Relaxed structures from a DFT study of the Lomer edge dislocation in Ge (Fd-3m)

They can include metastable forms and reference structures, such as a clean host or a free molecule. Learned potentials proposed many of the starting structures, and made any amorphous part.

A clean dipole's atoms and cell (Ge280), relaxed in r2SCAN:
280
Lattice="20.6702 -20.2467 -2.0082 19.1769 20.2467 1.9618 0 0 8.0304" pbc="T T T"
Ge 20.397 -19.541 0.006
Ge 22.485 -18.106 0.004
Ge 16.806 -13.839 0.006
Ge 20.789 -13.794 0.008
Ge 24.803 -13.769 0.002
Ge 14.9 -12.357 -0.001
Ge 18.81 -12.378 0.007
Ge 22.813 -12.32 0.008
Ge 26.829 -12.287 0.009
Ge 12.975 -8.185 0.009
Ge 8.973 -8.12 0.006
Ge 16.872 -8.105 0.008
Ge 20.822 -7.984 0.02
Ge 28.966 -7.964 -0.012
Ge 24.832 -7.87 0.008
Ge 10.975 -6.852 0.007
Ge 14.869 -6.72 0.008
Ge 7.12 -6.564 0.008
Ge 18.782 -6.59 0.007
Ge 26.93 -6.506 0.012
Ge 31.022 -6.526 -0.031
Ge 22.757 -6.434 0.03
Ge 12.237 -2.75 0.006
Ge 9.675 -2.567 0.002
Ge 16.258 -2.559 0.005
Ge 5.665 -2.183 0.006
Ge 20.011 -2.189 -0.001
Ge 37.357 -2.157 -0.038
Ge 24.05 -2.076 0.036
Ge 29.199 -2.1 -0.037
Ge 33.286 -2.118 -0.035
Ge 14.172 -1.29 0.006
Ge 7.86 -0.836 -0.011
Ge 17.849 -0.769 -0.01
Ge 3.681 -0.735 0.005
Ge 31.28 -0.695 -0.026
Ge 35.384 -0.722 -0.041
Ge 21.738 -0.55 0.006
Ge 11.768 0.98 1.063
Ge 21.191 0.979 1.914
Ge 22.96 2.587 1.918
Ge 18.642 -16.691 2.014
Ge 22.659 -16.671 2.012
Ge 16.699 -15.258 2.015
Ge 20.689 -15.234 2.014
Ge 24.735 -15.233 2.006
Ge 14.937 -10.976 2.009
Ge 18.861 -10.945 2.013
Ge 22.852 -10.859 2.016
Ge 26.849 -10.802 2.002
Ge 13 -9.536 2.01
Ge 16.888 -9.52 2.009
Ge 20.832 -9.454 2.013
Ge 28.936 -9.425 2.008
Ge 24.835 -9.338 2.019
Ge 10.918 -5.547 2.015
Ge 14.774 -5.365 2.022
Ge 7.153 -5.182 2.016
Ge 18.686 -5.196 2.04
Ge 26.88 -4.968 1.962
Ge 31.053 -5.034 1.96
Ge 12.742 -4.049 2.017
Ge 9.178 -3.89 2.016
Ge 16.615 -3.849 2.041
Ge 5.351 -3.594 2.013
Ge 20.5 -3.577 2.02
Ge 24.75 -3.555 1.982
Ge 29.009 -3.582 1.957
Ge 33.127 -3.578 1.968
Ge 13.786 0.071 1.987
Ge 7.869 0.617 2
Ge 3.789 0.702 2.01
Ge 17.414 0.652 1.995
Ge 35.489 0.711 1.969
Ge 31.319 0.785 1.968
Ge 24.968 1.109 1.988
Ge 15.207 2.016 1.989
Ge 5.894 2.096 2.001
Ge 9.855 2.148 1.96
Ge 37.6 2.133 1.969
Ge 33.507 2.159 1.971
Ge 19.092 2.345 1.951
Ge 29.488 2.49 1.976
Ge 26.89 2.617 2.034
Ge 12.349 6.312 1.988
Ge 8.164 6.488 2.02
Ge 16.451 6.498 1.99
Ge 32.06 6.538 1.954
Ge 20.406 6.697 1.984
Ge 24.328 6.738 1.965
Ge 28.186 6.794 1.954
Ge 10.289 7.824 1.998
Ge 14.347 7.841 1.984
Ge 18.364 8.053 1.983
Ge 22.341 8.147 1.964
Ge 30.191 8.072 1.955
Ge 26.221 8.177 1.971
Ge 12.356 12.255 1.98
Ge 16.363 12.309 1.975
Ge 24.282 12.344 1.969
Ge 20.373 12.376 1.973
Ge 14.373 13.749 1.975
Ge 18.387 13.782 1.972
Ge 22.376 13.83 1.97
Ge 20.746 18.097 1.969
Ge 18.773 19.525 1.969
Ge 22.679 -4.959 2.059
Ge 20.392 -19.542 4.021
Ge 22.478 -18.107 4.02
Ge 16.807 -13.835 4.024
Ge 20.787 -13.794 4.023
Ge 24.803 -13.77 4.014
Ge 14.899 -12.354 4.023
Ge 18.812 -12.37 4.025
Ge 22.81 -12.321 4.02
Ge 26.827 -12.285 3.994
Ge 12.97 -8.194 4.016
Ge 8.971 -8.121 4.021
Ge 16.862 -8.127 4.021
Ge 20.815 -8.02 4.023
Ge 24.835 -7.857 4.029
Ge 28.929 -7.91 4.004
Ge 10.974 -6.857 4.02
Ge 14.865 -6.739 4.019
Ge 7.117 -6.566 4.022
Ge 18.78 -6.639 4.021
Ge 22.735 -6.475 4.031
Ge 31.022 -6.528 3.957
Ge 26.878 -6.395 4.032
Ge 12.203 -2.761 4.024
Ge 9.648 -2.557 4.026
Ge 16.201 -2.451 4.018
Ge 5.659 -2.183 4.022
Ge 29.308 -2.157 3.958
Ge 37.352 -2.159 3.978
Ge 20.164 -2.12 4.012
Ge 33.277 -2.127 3.981
Ge 14.016 -1.194 4.048
Ge 7.845 -0.821 4.024
Ge 3.678 -0.731 4.02
Ge 17.906 -0.749 4.009
Ge 35.377 -0.722 3.978
Ge 31.305 -0.646 4.001
Ge 21.654 -0.198 3.999
Ge 24.16 -0.14 3.989
Ge 14.706 3.429 3.996
Ge 6.058 3.547 4.013
Ge 10.212 3.501 4.004
Ge 33.822 3.576 3.977
Ge 18.727 3.696 3.996
Ge 29.993 3.85 3.964
Ge 22.563 3.886 3.962
Ge 26.402 4.023 3.969
Ge 12.43 4.787 3.994
Ge 8.158 4.98 4.008
Ge 16.577 5.037 3.994
Ge 32.016 5.159 3.965
Ge 20.54 5.282 3.976
Ge 24.406 5.384 3.969
Ge 28.247 5.499 3.972
Ge 10.294 9.321 4.007
Ge 14.335 9.322 3.986
Ge 30.17 9.403 3.973
Ge 18.345 9.484 3.987
Ge 22.307 9.529 3.978
Ge 26.179 9.507 3.977
Ge 12.326 10.778 3.986
Ge 28.182 10.794 3.976
Ge 16.314 10.856 3.984
Ge 20.328 10.951 3.98
Ge 24.255 10.968 3.977
Ge 14.446 15.209 3.982
Ge 18.484 15.221 3.979
Ge 22.476 15.249 3.977
Ge 16.514 16.654 3.978
Ge 20.53 16.676 3.977
Ge 25.15 -2.337 4.109
Ge 27.276 -1.429 5.002
Ge 26.867 2.626 5.915
Ge 18.633 -16.692 6.03
Ge 22.645 -16.669 6.027
Ge 16.689 -15.261 6.029
Ge 20.678 -15.233 6.03
Ge 24.713 -15.228 6.024
Ge 14.945 -10.967 6.029
Ge 18.87 -10.939 6.037
Ge 22.857 -10.861 6.031
Ge 26.868 -10.828 6.017
Ge 13.011 -9.52 6.03
Ge 16.896 -9.515 6.034
Ge 20.844 -9.445 6.042
Ge 24.848 -9.354 6.029
Ge 28.941 -9.429 6
Ge 10.919 -5.553 6.026
Ge 14.769 -5.37 6.02
Ge 7.153 -5.184 6.029
Ge 18.674 -5.198 6.002
Ge 31.101 -5.095 5.968
Ge 22.623 -5.003 6.026
Ge 12.74 -4.052 6.029
Ge 9.182 -3.896 6.029
Ge 16.607 -3.85 5.998
Ge 5.352 -3.595 6.03
Ge 20.484 -3.577 6.017
Ge 29.081 -3.637 6.048
Ge 33.135 -3.583 5.99
Ge 3.778 0.701 6.029
Ge 7.859 0.651 6.024
Ge 17.392 0.652 6.013
Ge 35.485 0.715 5.983
Ge 31.3 0.8 6.013
Ge 24.868 1.176 5.97
Ge 15.18 2.036 6.021
Ge 5.873 2.098 6.023
Ge 9.886 2.121 6.041
Ge 37.597 2.133 5.983
Ge 33.5 2.159 5.983
Ge 19.082 2.336 6.046
Ge 29.463 2.507 5.96
Ge 22.893 2.637 6.031
Ge 12.357 6.302 6.006
Ge 8.164 6.492 5.989
Ge 16.451 6.499 5.992
Ge 32.059 6.534 5.982
Ge 20.417 6.685 5.982
Ge 24.333 6.729 5.983
Ge 28.189 6.785 5.996
Ge 10.3 7.812 6.003
Ge 14.348 7.841 5.994
Ge 18.372 8.045 5.988
Ge 22.347 8.142 5.989
Ge 30.193 8.071 5.993
Ge 26.224 8.172 5.981
Ge 12.357 12.253 5.986
Ge 16.361 12.311 5.991
Ge 24.279 12.344 5.984
Ge 20.371 12.378 5.986
Ge 14.371 13.752 5.99
Ge 18.385 13.783 5.985
Ge 22.374 13.831 5.985
Ge 20.744 18.097 5.983
Ge 18.769 19.524 5.984
Ge 26.876 -4.961 6.106
Ge 13.761 0.106 6.083
Ge 21.185 0.962 6.095
Ge 24.662 -3.608 6.153
Ge 11.471 0.454 6.818
Ge 27.757 -0.256 7.171
Ge 25.433 -0.147 7.962
Ge 14.662 3.444 8.025
Ge 6.033 3.565 8.026
Ge 10.043 3.63 8.004
Ge 33.813 3.571 7.99
Ge 18.67 3.75 8.01
Ge 29.959 3.819 7.986
Ge 26.381 3.882 7.994
Ge 22.542 3.98 8.007
Ge 12.362 4.787 8.017
Ge 8.059 5.089 8.017
Ge 16.529 5.064 8.008
Ge 31.992 5.135 7.986
Ge 20.5 5.319 8.005
Ge 24.45 5.376 7.993
Ge 28.19 5.438 7.994
Ge 10.297 9.313 8.008
Ge 14.337 9.322 8.002
Ge 30.182 9.426 7.989
Ge 18.348 9.476 7.998
Ge 22.301 9.538 7.991
Ge 26.174 9.502 7.99
Ge 12.323 10.782 8.002
Ge 28.178 10.793 7.991
Ge 16.317 10.853 7.997
Ge 20.323 10.955 7.993
Ge 24.254 10.969 7.991
Ge 14.452 15.208 7.998
Ge 18.488 15.219 7.994
Ge 22.478 15.248 7.992
Ge 16.52 16.653 7.994
Ge 20.532 16.676 7.992
